Relaxed surfaces of Cd3Li (Pm-3m)

Miller indices refer to the conventional cell with roughly a = 4.3 Å. A slab's termination, or an adsorbate's site, needn't be the most stable one. Unless it was free, the lattice is the bulk crystal's, which may come from another functional.

A (111) slab (18 Cd and 6 Li atoms), relaxed in r2SCAN:
24
Lattice="6.0888 0 0 3.0444 5.2731 0 0 0 26.8087" pbc="T T F"
Cd 1.518 0.877 7.119
Cd 4.571 0.877 7.119
Cd 3.044 3.52 7.119
Li 6.089 3.515 7.156
Cd 6.089 1.762 9.649
Cd 4.57 4.392 9.649
Cd 7.608 4.392 9.649
Li 3.044 1.758 9.677
Cd 3.044 0.002 12.139
Cd 1.524 2.636 12.139
Cd 4.565 2.636 12.139
Li 0 0 12.186
Li 6.089 3.515 14.623
Cd 1.524 0.88 14.669
Cd 4.565 0.88 14.669
Cd 3.044 3.514 14.669
Li 3.044 1.758 17.132
Cd 6.089 1.754 17.16
Cd 4.563 4.396 17.16
Cd 7.614 4.396 17.16
Li 0 0 19.653
Cd 4.571 2.639 19.69
Cd 7.607 2.639 19.69
Cd 6.089 5.268 19.69

A (221) slab (48 Cd and 16 Li atoms), relaxed in r2SCAN:
64
Lattice="6.0888 0 0 0 18.2664 0 0 0 25.8611" pbc="T T F"
Li 3.044 17.14 7.226
Cd 0 17.015 7.366
Cd 1.544 14.565 7.841
Cd 4.544 14.565 7.841
Cd 1.542 5.455 7.923
Cd 4.547 5.455 7.923
Cd 3.044 12.095 8.531
Cd 0 2.985 8.583
Li 3.044 2.995 8.571
Li 0 12.143 8.594
Cd 1.529 0.51 9.226
Cd 4.56 0.51 9.226
Cd 1.525 9.672 9.189
Cd 4.564 9.672 9.189
Cd 0 7.192 9.79
Li 3.044 7.121 10.003
Cd 3.044 16.223 10.019
Li 0 16.187 10.205
Cd 1.507 4.58 10.84
Cd 4.582 4.58 10.84
Cd 1.528 13.649 10.792
Cd 4.561 13.649 10.792
Cd 3.044 2.03 11.43
Li 0 2.011 11.493
Cd 0 11.169 11.488
Li 3.044 11.178 11.58
Cd 1.512 8.613 12.105
Cd 4.577 8.613 12.105
Cd 1.52 17.771 12.181
Cd 4.568 17.771 12.181
Li 0 6.121 12.949
Cd 3.044 6.139 12.913
Cd 0 15.172 12.948
Li 3.044 15.189 12.912
Cd 1.524 3.539 13.68
Cd 4.565 3.539 13.68
Cd 1.533 12.698 13.756
Cd 4.556 12.698 13.756
Li 0 10.133 14.281
Cd 0 1.015 14.431
Li 3.044 1.033 14.368
Cd 3.044 10.141 14.373
Cd 1.537 16.731 15.021
Cd 4.551 16.731 15.021
Cd 1.517 7.661 15.069
Cd 4.572 7.661 15.069
Li 3.044 5.124 15.656
Cd 0 5.087 15.842
Li 0 14.19 15.858
Cd 3.044 14.118 16.072
Cd 1.516 2.535 16.635
Cd 4.573 2.535 16.635
Cd 1.519 11.639 16.672
Cd 4.57 11.639 16.672
Li 0 0.049 17.29
Cd 3.044 0.06 17.278
Cd 0 9.216 17.33
Li 3.044 9.167 17.267
Cd 1.503 15.855 17.938
Cd 4.586 15.855 17.938
Cd 1.5 6.746 18.02
Cd 4.589 6.746 18.02
Cd 3.044 4.296 18.495
Li 0 4.17 18.636

A (110) slab (30 Cd and 10 Li atoms), relaxed in r2SCAN:
40
Lattice="6.0888 0 0 0 8.6109 0 0 0 29.602" pbc="T T F"
Cd 1.507 6.458 7.255
Cd 4.581 6.458 7.255
Li 0 4.308 8.664
Cd 3.044 4.312 8.674
Li 0 8.608 8.664
Cd 3.044 8.605 8.674
Cd 1.513 2.153 10.036
Cd 4.576 2.153 10.036
Cd 1.508 6.458 10.325
Cd 4.581 6.458 10.325
Cd 0 0.048 11.706
Cd 0 4.258 11.706
Li 3.044 0.028 11.771
Li 3.044 4.278 11.771
Cd 1.528 2.153 13.232
Cd 4.561 2.153 13.232
Cd 1.518 6.458 13.312
Cd 4.571 6.458 13.312
Li 0 0 14.801
Cd 3.044 0 14.801
Li 0 4.305 14.801
Cd 3.044 4.305 14.801
Cd 1.518 2.153 16.29
Cd 4.571 2.153 16.29
Cd 1.528 6.458 16.37
Cd 4.561 6.458 16.37
Li 3.044 4.333 17.831
Li 3.044 8.583 17.831
Cd 0 4.353 17.896
Cd 0 8.563 17.896
Cd 1.508 2.153 19.277
Cd 4.581 2.153 19.277
Cd 1.513 6.458 19.566
Cd 4.576 6.458 19.566
Li 0 0.003 20.938
Cd 3.044 0.006 20.928
Li 0 4.303 20.938
Cd 3.044 4.299 20.928
Cd 1.507 2.153 22.347
Cd 4.581 2.153 22.347

A (211) slab (21 Cd and 7 Li atoms), relaxed in r2SCAN with the first 12 atoms held:
28
Lattice="6.0888 0 0 0 7.4572 0 0 0 25.805" pbc="T T F"
Cd 1.522 2.486 10.705
Cd 4.567 2.486 10.705
Li 0 4.971 11.584
Cd 3.044 4.971 11.584
Cd 1.522 0 12.463
Cd 4.567 0 12.463
Cd 0 2.486 13.342
Li 3.044 2.486 13.342
Cd 1.522 4.971 14.221
Cd 4.567 4.971 14.221
Li 0 0 15.1
Cd 3.044 0 15.1
Cd 1.522 0.271 7.32
Cd 4.566 0.271 7.32
Cd 3.044 2.703 8.012
Li 0 2.665 8.06
Cd 1.518 5.064 8.841
Cd 4.571 5.064 8.841
Cd 0 0.011 9.892
Li 3.044 7.45 9.924
Cd 1.508 2.435 15.956
Cd 4.58 2.435 15.956
Li 3.044 4.793 16.902
Cd 0 4.855 16.854
Cd 1.498 7.175 17.793
Cd 4.59 7.175 17.793
Cd 3.044 2.05 18.472
Li 0 2.266 18.493
